Relaxed point defects in TaPO5 (Pnma)

Each is one defect in a periodic cell, named by the atoms that it adds and removes. Nearby atoms may have rearranged, and its site needn't be the most stable one. Unless it was free, the lattice is the bulk crystal's, which may come from another functional.

F in place of one O atom (FO79P16Ta16, charge -1), loosely relaxed in r2SCAN:
112
Lattice="0 10.7319 6.7211 0 10.7319 -6.7211 -11.3279 0 6.7211" pbc="T T T"
O -0.923 12.064 -4.478
O -3.219 12.081 -3.557
P -1.734 12.056 -3.184
O -1.477 5.425 -2.387
O -1.463 7.941 -2.357
O -1.451 10.792 -2.403
O -1.425 13.3 -2.375
O -1.519 16.17 -2.38
Ta -0.686 14.749 -1.18
Ta -0.714 4.014 -1.12
O -4.748 9.357 -1.111
Ta -0.704 9.371 -1.128
O -4.746 14.755 -1.125
O -7.083 10.813 -1.018
O -2.447 9.419 -0.206
P -7.422 12.056 -0.215
O -2.447 14.726 -0.204
O -2.422 4.04 -0.148
O 0.001 5.383 -0.038
O -0.017 8.073 0.015
O -0.004 10.751 -0.016
O -0.055 16.116 0.007
O -8.908 12.018 0.12
P -3.917 4.024 0.186
P -3.924 9.391 0.176
P -3.917 14.752 0.163
O -4.21 2.778 1.006
O -4.258 5.287 0.962
O -4.197 8.138 0.986
O -4.248 10.646 0.965
O -4.256 13.505 0.965
O -4.222 16.015 0.953
O -4.253 18.869 0.964
O -6.601 6.81 1.144
O -6.62 12.05 1.086
Ta -10.602 12.063 1.138
Ta -4.943 1.334 2.226
Ta -4.959 6.717 2.224
O -0.941 6.688 2.244
Ta -4.986 12.085 2.206
Ta -4.955 17.416 2.214
O -9.92 10.523 2.289
O -0.928 12.087 2.263
O -0.908 17.443 2.272
O -9.832 8.034 2.428
F -9.766 13.204 2.387
O -3.237 6.723 3.146
O -3.245 12.099 3.137
O -3.217 17.45 3.13
P -9.585 9.335 3.163
O -5.675 5.359 3.343
O -5.73 13.413 3.318
O -5.675 18.762 3.346
O -5.645 21.441 3.348
O -5.677 2.668 3.359
O -5.647 8.052 3.379
O -5.672 10.736 3.356
O -5.596 16.087 3.373
P -1.757 6.696 3.535
P -1.769 12.06 3.542
P -1.747 17.428 3.547
O -8.115 4.023 3.568
O -8.106 9.393 3.561
O -8.095 14.986 3.717
P -9.375 15.95 3.888
O -1.434 7.94 4.338
O -1.503 10.776 4.304
O -10.41 9.371 4.45
O -1.464 13.287 4.387
O -10.424 4.002 4.458
Ta -6.379 4.021 4.488
Ta -6.377 9.397 4.495
Ta -6.38 14.756 4.501
O -10.44 14.903 4.48
Ta -6.379 20.099 4.48
O -4.736 9.428 5.609
Ta -0.706 9.387 5.579
O -4.689 14.71 5.599
O -7.118 2.591 5.727
O -7.11 5.45 5.727
O -7.076 7.959 5.745
O -7.127 10.8 5.749
O -7.083 13.309 5.738
O -7.139 18.685 5.721
O -6.982 16.179 5.841
P -7.411 6.703 6.53
O -2.44 9.351 6.519
P -7.406 12.065 6.54
P -7.395 17.445 6.561
O -0.042 10.747 6.666
O -11.305 13.434 6.724
O -11.291 18.802 6.736
O -11.302 2.711 6.761
O -8.898 6.73 6.868
P -3.917 9.389 6.899
O -8.882 12.083 6.924
O -8.873 17.391 6.937
O -4.185 10.649 7.705
O -6.612 6.678 7.833
Ta -10.625 12.08 7.846
O -6.577 12.053 7.824
Ta -10.62 17.418 7.843
Ta -10.603 6.676 7.866
O -9.854 5.395 9.101
O -9.895 8.164 9.064
O -9.871 10.665 9.092
O -9.866 13.468 9.114
O -9.899 15.971 9.082
P -9.587 9.4 9.878
P -9.593 14.735 9.897
O -8.106 9.389 10.263
O -10.41 9.402 11.165

F in place of one O atom (FO79P16Ta16, atomic moments summing to 0.6 μB), loosely relaxed in r2SCAN:
112
Lattice="0 10.7319 6.7211 0 10.7319 -6.7211 -11.3279 0 6.7211" pbc="T T T"
O -0.038 10.726 -6.691
O -0.975 12.074 -4.453
O -3.253 12.073 -3.507
P -1.771 12.074 -3.148
O -1.368 5.444 -2.421
O -1.447 7.953 -2.373
O -1.451 10.819 -2.363
O -1.452 13.331 -2.365
O -1.445 16.197 -2.37
Ta -0.687 4.024 -1.142
Ta -0.709 9.383 -1.132
O -4.791 9.457 -1.069
O -7.241 10.79 -1.094
O -4.79 14.694 -1.07
Ta -0.709 14.762 -1.132
P -8.059 12.071 -1.033
O -2.435 4.048 -0.245
O -2.454 9.393 -0.234
O -2.454 14.75 -0.234
O -0.037 2.687 0.031
O -0.002 8.046 0.005
O -0.003 16.099 0.004
P -3.9 4.033 0.193
P -3.921 9.415 0.19
O -8.97 12.073 0.19
P -3.921 14.733 0.19
O -4.17 2.767 0.987
O -4.168 5.28 1.017
O -4.207 8.14 0.964
O -4.165 10.648 1.032
O -4.17 13.502 1.032
O -4.203 16.01 0.961
O -4.172 18.869 1.02
O -6.551 6.696 1.082
Ta -10.671 12.072 1.176
F -6.481 12.068 1.204
Ta -4.947 1.341 2.219
Ta -4.927 6.732 2.214
O -0.943 6.658 2.226
O -0.92 12.073 2.241
Ta -4.926 17.412 2.215
O -0.943 17.489 2.226
Ta -4.924 12.073 2.262
O -9.877 8.136 2.38
O -9.901 10.648 2.389
O -9.898 13.487 2.395
P -9.576 4.026 3.175
O -3.216 6.753 3.184
P -9.582 9.391 3.179
O -3.193 12.073 3.221
P -9.583 14.748 3.18
O -3.215 17.392 3.184
O -5.673 2.693 3.332
O -5.664 8.059 3.344
O -5.664 16.084 3.344
O -5.631 5.391 3.366
O -5.63 10.729 3.404
O -5.631 13.415 3.404
O -5.63 18.754 3.366
O -8.078 4.087 3.476
P -1.729 6.712 3.535
P -1.71 12.074 3.549
P -1.728 17.436 3.535
O -8.103 9.4 3.557
O -8.103 14.743 3.557
O -1.371 7.975 4.296
O -1.381 10.82 4.337
O -1.382 13.331 4.334
O -10.332 3.983 4.506
Ta -6.367 4.053 4.466
O -10.405 9.383 4.468
Ta -6.374 9.389 4.501
O -10.405 14.758 4.469
Ta -6.374 14.754 4.501
Ta -6.367 20.091 4.466
O -7.235 2.616 5.624
Ta -0.687 9.389 5.579
O -7.129 5.444 5.734
O -7.125 7.95 5.719
O -4.766 9.366 5.656
O -7.128 10.81 5.734
O -7.124 13.326 5.732
O -4.766 14.783 5.655
O -7.13 16.188 5.721
O -7.125 18.694 5.731
P -7.404 6.704 6.535
O -2.436 9.362 6.477
P -7.409 12.07 6.529
P -7.404 17.436 6.535
O -11.301 5.368 6.703
O -11.323 10.728 6.722
O -11.323 13.418 6.723
O -11.3 18.777 6.704
P -3.9 9.382 6.914
O -8.882 12.072 6.931
O -8.872 6.72 6.957
O -8.873 17.425 6.956
O -4.167 10.65 7.706
O -6.551 6.712 7.804
O -6.565 12.068 7.803
Ta -10.618 6.701 7.86
Ta -10.614 12.072 7.854
Ta -10.618 17.442 7.859
O -9.881 5.267 9.097
O -9.955 8.127 9.132
O -9.875 10.64 9.099
O -9.871 13.497 9.103
O -9.958 16.008 9.126
P -9.576 9.383 9.897
O -5.673 10.719 10.054
O -8.078 9.326 10.197
O -10.332 9.428 11.227

F in place of one O atom (FO199P40Ta40, charge +1), loosely relaxed in r2SCAN:
280
Lattice="11.3279 -10.7319 6.7211 -11.3279 -10.7319 6.7211 0 -16.0979 -6.7211" pbc="T T T"
O -0.9 -14.745 -4.463
O 1.449 -18.695 -4.358
O 1.418 -16.193 -4.391
O -3.221 -20.124 -3.568
P 1.738 -17.436 -3.563
P -1.745 -20.122 -3.177
O 3.216 -17.41 -3.187
P -1.744 -14.754 -3.174
O -1.447 -21.377 -2.38
O -1.45 -18.865 -2.382
O -1.448 -16.012 -2.386
O -1.435 -13.498 -2.383
O -1.45 -10.653 -2.38
O 0.92 -22.795 -2.264
O 0.915 -17.426 -2.28
Ta -6.375 -22.803 -2.224
Ta 4.957 -22.803 -2.222
Ta 4.947 -17.437 -2.233
O 0.934 -12.061 -2.234
O -4.75 -22.807 -1.097
Ta -0.713 -22.805 -1.134
O 6.591 -22.8 -1.103
O -4.744 -17.439 -1.102
Ta -0.711 -17.442 -1.135
Ta -0.726 -12.069 -1.116
Ta -0.708 -6.729 -1.128
O -7.127 -24.234 -0.983
O 4.217 -24.231 -0.985
O -7.117 -21.378 -0.982
O 4.217 -21.375 -0.988
O 4.2 -18.863 -0.997
O 4.202 -16.009 -0.995
O 4.212 -13.497 -0.992
P -7.406 -25.491 -0.186
P 3.921 -25.488 -0.188
O -2.442 -22.804 -0.203
O 8.895 -22.809 -0.195
P -7.408 -20.12 -0.184
P 3.917 -20.119 -0.192
O -2.438 -17.438 -0.206
P 3.905 -14.753 -0.2
O -2.448 -12.074 -0.197
O -2.439 -6.712 -0.203
O 0.004 -24.146 -0.004
O -0.003 -21.462 -0.001
O 0.006 -18.779 -0.007
O -0.003 -16.093 -0.007
O -0.009 -13.408 0.007
O -0.009 -10.719 0.001
O 0.014 -8.036 0.016
O -0.015 -5.334 -0.023
O -0.002 -2.638 0.003
O -8.893 -25.485 0.22
O 2.443 -25.488 0.199
P -3.92 -22.805 0.186
P 7.411 -22.804 0.187
O 2.44 -20.125 0.199
P -3.917 -17.439 0.183
P 7.403 -17.437 0.178
O 2.428 -14.748 0.186
P -3.929 -12.074 0.19
O 2.446 -9.399 0.21
O -4.214 -26.916 0.988
O 7.133 -26.912 0.982
O -4.213 -24.061 0.986
O 7.115 -24.061 0.981
O -4.215 -21.549 0.985
O 7.119 -21.548 0.985
O -4.21 -18.694 0.983
O 7.116 -18.693 0.98
O -4.212 -16.185 0.985
O 7.102 -16.182 0.976
O -4.219 -13.331 0.986
O -4.219 -10.819 0.99
O -4.216 -7.964 0.985
O -6.585 -25.488 1.101
Ta 0.714 -25.488 1.133
O 4.75 -25.493 1.097
O -6.584 -20.122 1.103
Ta 0.713 -20.124 1.135
O 4.748 -20.113 1.092
O -6.581 -14.76 1.1
Ta 0.706 -14.76 1.138
O 4.727 -14.755 1.092
O 4.754 -9.389 1.107
Ta 0.715 -4.039 1.14
Ta -10.559 -25.367 1.226
Ta 0.72 -9.397 1.15
Ta -4.947 -25.487 2.226
Ta 6.372 -25.484 2.226
Ta -4.948 -20.118 2.223
Ta 6.374 -20.118 2.221
Ta -4.952 -14.762 2.227
Ta 6.344 -14.762 2.213
Ta -4.955 -9.389 2.229
O -0.917 -25.483 2.258
O -0.915 -20.122 2.263
O 10.412 -20.122 2.259
O -0.921 -14.759 2.263
O -0.914 -9.389 2.264
O -0.915 -4.022 2.256
O 1.451 -29.428 2.375
O 1.451 -26.916 2.374
O 1.454 -24.061 2.374
O -9.862 -24.027 2.405
O -9.871 -21.529 2.392
O 1.453 -21.55 2.372
O -9.884 -18.686 2.371
O 1.451 -18.694 2.372
O 1.451 -16.184 2.372
O 1.45 -13.332 2.374
O 1.449 -10.822 2.379
O 1.456 -7.962 2.378
O 1.447 -5.455 2.362
O 8.114 -25.481 3.146
O -3.227 -30.863 3.164
P 1.746 -28.172 3.173
O -3.222 -25.486 3.16
P 1.747 -22.805 3.172
P -9.561 -22.746 3.221
O -3.22 -20.122 3.158
O 8.106 -20.12 3.158
P -9.583 -17.434 3.177
P 1.743 -17.44 3.174
O -3.225 -14.758 3.161
O 8.087 -14.774 3.153
P 1.744 -12.08 3.178
O -3.223 -9.391 3.158
P 1.749 -6.707 3.177
O -5.674 -29.512 3.354
O 5.666 -29.514 3.357
O -5.664 -26.827 3.359
O 5.671 -26.832 3.356
O -5.66 -24.144 3.362
O 5.668 -24.146 3.361
O -5.651 -21.461 3.366
O 5.664 -21.462 3.356
O -5.664 -18.781 3.361
O 5.664 -18.781 3.36
O -5.664 -16.099 3.365
O 5.652 -16.101 3.354
O -5.668 -13.416 3.361
O 5.661 -13.417 3.358
O -5.671 -10.729 3.365
O 5.665 -10.734 3.362
O -5.666 -8.048 3.364
O 5.673 -8.049 3.366
O -5.664 -5.366 3.361
O 5.664 -5.366 3.361
P -1.749 -30.856 3.544
P -1.743 -25.482 3.543
P -1.743 -20.122 3.547
P 9.583 -20.128 3.544
P -1.747 -14.757 3.549
P 9.561 -14.816 3.5
P -1.746 -9.39 3.548
O 3.223 -28.171 3.563
O -8.087 -22.787 3.568
O 3.226 -22.804 3.56
O -8.106 -17.442 3.564
O 3.221 -17.44 3.563
O -8.115 -12.082 3.575
O 3.223 -12.075 3.561
O 3.227 -6.698 3.557
O -1.455 -29.601 4.344
O -1.448 -26.74 4.342
O -1.449 -24.23 4.347
O -1.45 -21.378 4.349
O -1.45 -18.868 4.349
O -1.453 -16.012 4.349
O 9.87 -16.036 4.327
O -1.453 -13.501 4.347
O 9.863 -13.538 4.319
O -1.45 -10.646 4.347
O -1.451 -8.134 4.346
O -1.448 -32.109 4.358
O 9.885 -18.876 4.351
O 0.915 -33.539 4.465
O 0.914 -28.173 4.457
Ta 4.955 -28.173 4.493
Ta -6.343 -22.8 4.508
O 0.921 -22.803 4.458
Ta 4.952 -22.799 4.494
O -10.411 -17.439 4.462
Ta -6.374 -17.443 4.499
O 0.915 -17.44 4.458
Ta 4.949 -17.443 4.498
Ta -6.372 -12.078 4.496
O 0.918 -12.078 4.463
Ta 4.948 -12.074 4.495
Ta 10.559 -12.195 5.496
Ta -0.715 -33.522 5.581
O -4.754 -28.173 5.614
Ta -0.72 -28.164 5.571
O -4.727 -22.807 5.629
Ta -0.706 -22.802 5.583
O 6.581 -22.802 5.621
O -4.748 -17.448 5.629
Ta -0.713 -17.437 5.586
O 6.584 -17.44 5.618
O -4.75 -12.068 5.625
Ta -0.714 -12.074 5.588
O 6.587 -12.075 5.619
O 4.216 -29.598 5.736
O 4.219 -26.742 5.731
O 4.219 -24.231 5.735
O -7.102 -21.38 5.745
O 4.212 -21.377 5.736
O -7.115 -18.869 5.741
O 4.211 -18.867 5.738
O -7.119 -16.013 5.736
O 4.215 -16.012 5.736
O -7.114 -13.501 5.74
O 4.214 -13.501 5.735
O -7.135 -10.65 5.739
O 4.216 -10.645 5.733
O -2.446 -28.162 6.511
P 3.929 -25.488 6.531
O -2.427 -22.813 6.535
P -7.402 -20.125 6.543
P 3.918 -20.123 6.538
O -2.44 -17.437 6.522
P -7.411 -14.758 6.535
P 3.92 -14.756 6.535
O -2.443 -12.074 6.521
O 8.894 -12.076 6.502
O 0.004 -34.92 6.721
O 0.014 -32.226 6.742
O -0.013 -29.525 6.706
O 0.008 -26.842 6.72
O 0.01 -24.153 6.714
O 0.003 -21.468 6.728
O -0.005 -18.782 6.728
O 0.004 -16.1 6.722
O -0.003 -13.416 6.725
O 0 -10.732 6.721
F 11.328 -10.73 6.719
O 2.439 -30.849 6.924
O 2.448 -25.488 6.918
P -3.905 -22.809 6.921
O 2.439 -20.123 6.926
P -3.917 -17.443 6.912
P 7.408 -17.441 6.905
O -8.895 -14.753 6.915
O 2.443 -14.757 6.924
P -3.92 -12.073 6.909
P 7.406 -12.071 6.907
O -4.211 -24.064 7.713
O -4.201 -21.552 7.716
O -4.201 -18.698 7.717
O -4.217 -16.186 7.708
O 7.117 -16.184 7.703
O -4.218 -13.33 7.706
O 7.128 -13.328 7.704
Ta 0.708 -30.833 7.849
Ta 0.726 -25.492 7.838
O 4.744 -20.122 7.823
O -6.591 -14.762 7.824
O 4.75 -14.754 7.818
Ta 0.712 -20.119 7.856
Ta 0.714 -14.756 7.855
Ta -4.957 -14.758 8.943
Ta 6.376 -14.759 8.945
O -0.933 -25.5 8.956
Ta -4.947 -20.124 8.954
O -0.913 -20.136 9.001
O -0.92 -14.766 8.985
O 1.449 -26.91 9.101
O 1.435 -24.064 9.104
O 1.45 -21.55 9.106
O 1.45 -18.697 9.103
O 1.448 -16.185 9.101
P 1.744 -22.808 9.894
O -3.215 -20.148 9.906
P 1.745 -17.44 9.898
P -1.738 -20.127 10.284
O 3.221 -17.438 10.289
O -1.422 -21.372 11.109
O -1.447 -18.87 11.082
O 0.899 -22.816 11.183

F in place of one O atom (FO79P16Ta16, charge +1), relaxed in HSE06:
112
Lattice="0 10.7319 6.7211 0 10.7319 -6.7211 -11.3279 0 6.7211" pbc="T T T"
O -0.879 12.085 -4.446
O -3.206 12.084 -3.585
P -1.74 6.71 -3.167
P -1.741 12.079 -3.173
O -1.448 5.458 -2.354
O -1.452 7.962 -2.365
O -1.455 10.823 -2.377
O -1.431 13.326 -2.372
O -1.455 16.158 -2.396
Ta -0.719 4.034 -1.141
O -4.775 9.394 -1.076
Ta -0.722 9.402 -1.142
O -4.78 14.75 -1.073
Ta -0.724 14.744 -1.108
O -7.136 10.818 -0.992
O -2.436 4.028 -0.2
O -2.451 9.388 -0.222
P -7.396 12.072 -0.19
O -2.458 14.756 -0.225
F 0 0.004 -0.003
O -0.001 10.734 -0.001
O -0.007 13.424 0.02
O -0.026 16.133 -0.014
O -0.012 18.824 0.002
P -3.913 4.028 0.202
P -3.923 9.389 0.193
O -8.875 12.078 0.245
P -3.931 14.755 0.196
O -4.203 2.776 1.001
O -4.21 5.283 0.994
O -4.209 8.136 0.995
O -4.199 10.642 0.999
O -4.198 13.502 1.004
O -4.206 16.009 0.996
O -4.19 18.87 0.993
O -6.58 6.709 1.079
O -6.55 12.075 1.08
Ta -10.551 12.2 1.224
Ta -4.956 1.345 2.229
Ta -4.982 6.71 2.217
O -0.913 6.7 2.247
Ta -4.938 12.069 2.231
Ta -4.946 17.441 2.228
O -9.904 10.639 2.324
O -0.883 12.057 2.3
O -0.887 17.437 2.286
O -9.873 8.141 2.352
O -9.866 13.544 2.396
O -3.231 6.696 3.142
O -3.208 17.434 3.147
P -9.595 9.398 3.153
O -3.202 12.049 3.164
P -9.566 14.819 3.22
O -5.665 0.002 3.361
O -5.666 2.683 3.363
O -5.673 5.366 3.358
O -5.677 8.053 3.355
O -5.662 10.734 3.361
O -5.652 13.414 3.364
O -5.655 16.101 3.363
O -5.661 18.785 3.357
P -1.762 6.647 3.501
O -8.12 4.033 3.574
O -8.125 9.423 3.555
P -1.732 12.066 3.567
O -8.097 14.771 3.579
O -1.462 7.919 4.329
O -10.441 4.029 4.434
O -10.443 9.408 4.421
O -1.428 10.822 4.393
O -1.451 13.32 4.372
Ta -6.381 4.025 4.493
Ta -6.388 9.398 4.489
O -10.414 14.768 4.476
Ta -6.345 14.756 4.503
Ta -6.373 20.121 4.492
Ta -0.777 9.267 5.497
O -4.777 9.388 5.639
O -4.747 14.757 5.641
O -7.135 2.595 5.727
O -7.122 5.456 5.725
O -7.132 7.964 5.714
O -7.126 10.823 5.724
O -7.117 13.329 5.724
O -7.118 16.181 5.727
O -7.125 18.689 5.718
P -7.397 6.712 6.524
O -2.452 9.391 6.478
P -7.404 12.077 6.527
P -7.414 17.437 6.517
O -11.313 2.646 6.722
O -11.303 5.336 6.732
O -11.321 8.045 6.702
O -8.87 6.71 6.946
P -3.932 9.393 6.91
O -8.878 12.077 6.94
O -8.892 17.438 6.92
O -4.196 10.647 7.713
Ta -10.604 6.722 7.828
O -6.547 6.719 7.793
O -6.555 12.074 7.798
Ta -10.605 12.064 7.861
Ta -10.608 17.432 7.862
O -9.875 5.304 9.114
O -9.895 8.137 9.094
O -9.872 10.641 9.094
O -9.873 13.502 9.086
O -9.881 16.005 9.072
P -9.586 9.387 9.892
P -9.588 14.755 9.886
O -8.122 9.381 10.306
O -10.451 9.382 11.164

F in place of one O atom (FO79P16Ta16, atomic moments summing to 0.8 μB), loosely relaxed in HSE06:
112
Lattice="0 10.7319 6.7211 0 10.7319 -6.7211 -11.3279 0 6.7211" pbc="T T T"
O -0.893 12.079 -4.462
O -3.212 12.092 -3.59
P -1.738 6.714 -3.169
P -1.741 12.079 -3.177
O -1.453 5.462 -2.363
O -1.463 7.973 -2.384
O -1.466 10.819 -2.393
O -1.432 13.331 -2.391
O -1.451 16.164 -2.413
Ta -0.709 4.038 -1.137
O -4.773 9.399 -1.074
Ta -0.711 9.403 -1.134
O -4.782 14.745 -1.07
Ta -0.714 14.75 -1.108
O -7.132 10.819 -0.99
O -2.436 4.025 -0.193
O -2.451 9.387 -0.211
P -7.4 12.073 -0.188
O -2.46 14.765 -0.223
F -11.324 10.736 0.002
O 0 10.736 0.001
O -0.01 13.426 0.023
O -0.017 16.127 -0.006
O -0.022 18.81 -0.01
P -3.91 4.032 0.203
P -3.92 9.39 0.195
O -8.875 12.075 0.243
P -3.927 14.756 0.196
O -4.214 2.78 0.998
O -4.208 5.284 1.001
O -4.218 8.138 0.996
O -4.205 10.641 1.003
O -4.195 13.503 1.006
O -4.215 16.008 0.997
O -4.184 18.875 0.997
O -6.576 6.702 1.078
O -6.549 12.08 1.08
Ta -10.56 12.197 1.225
Ta -4.954 1.349 2.232
Ta -4.978 6.712 2.222
O -0.932 6.712 2.23
Ta -4.936 12.071 2.233
Ta -4.941 17.445 2.23
O -9.89 10.652 2.348
O -0.897 12.061 2.287
O -0.898 17.438 2.275
O -9.866 8.15 2.364
O -9.868 13.544 2.407
O -3.236 6.705 3.148
O -3.212 17.431 3.142
P -9.587 4.027 3.171
P -9.592 9.403 3.163
O -3.208 12.05 3.16
P -9.566 14.816 3.225
O -5.664 0.006 3.364
O -5.668 2.687 3.363
O -5.671 5.37 3.363
O -5.676 8.056 3.355
O -5.662 10.738 3.364
O -5.646 13.42 3.363
O -5.658 16.107 3.363
O -5.655 18.79 3.358
P -1.759 6.658 3.499
O -8.113 4.041 3.583
O -8.115 9.425 3.562
P -1.732 12.071 3.561
O -8.089 14.763 3.574
O -1.463 7.933 4.315
O -10.427 4.033 4.447
O -10.426 9.411 4.438
O -1.435 10.825 4.379
O -1.459 13.327 4.357
Ta -6.384 4.028 4.494
Ta -6.388 9.4 4.49
O -10.393 14.763 4.494
Ta -6.347 14.759 4.5
Ta -6.372 20.123 4.492
Ta -0.765 9.277 5.499
O -4.775 9.386 5.643
O -4.748 14.77 5.643
O -7.135 2.593 5.726
O -7.112 5.459 5.733
O -7.13 7.963 5.711
O -7.117 10.826 5.726
O -7.103 13.329 5.724
O -7.121 16.183 5.724
O -7.111 18.687 5.721
P -7.398 6.715 6.528
O -2.449 9.403 6.483
P -7.404 12.08 6.529
P -7.415 17.438 6.519
O -11.305 2.66 6.73
O -11.307 5.344 6.731
O -11.316 8.046 6.7
O -8.865 6.71 6.948
P -3.924 9.397 6.912
O -8.875 12.085 6.929
O -8.888 17.448 6.917
O -4.201 10.649 7.714
Ta -10.611 6.723 7.831
O -6.541 6.731 7.792
O -6.556 12.075 7.801
Ta -10.613 12.071 7.855
Ta -10.616 17.436 7.861
O -9.872 5.312 9.139
O -9.894 8.141 9.115
O -9.858 10.653 9.112
O -9.86 13.5 9.106
O -9.87 16.012 9.088
P -9.585 9.394 9.898
O -8.114 9.38 10.313
O -10.434 9.396 11.183
